Relaxed crystal structures

LiEuSn (P-6m2), relaxed in r2SCAN:
{"group": "P-6m2", "cell": {"a": 4.961, "c": 11.19}, "sites": [["Li", "1a", 0, 0, 0], ["Li", "2h", "1/3", "2/3", 0.311], ["Eu", "1f", "2/3", "1/3", 0.5], ["Eu", "2i", "2/3", "1/3", 0.1681], ["Sn", "1c", "1/3", "2/3", 0], ["Sn", "2g", 0, 0, 0.3539]]}

LiEuSn (Pnma), relaxed in r2SCAN:
{"group": "Pnma", "cell": {"a": 7.83, "b": 4.864, "c": 8.293}, "sites": [["Eu", "4c", -0.0024, 0.25, 0.7094], ["Li", "4c", 0.1715, 0.25, 0.0787], ["Sn", "4c", 0.289, 0.25, 0.4083]]}
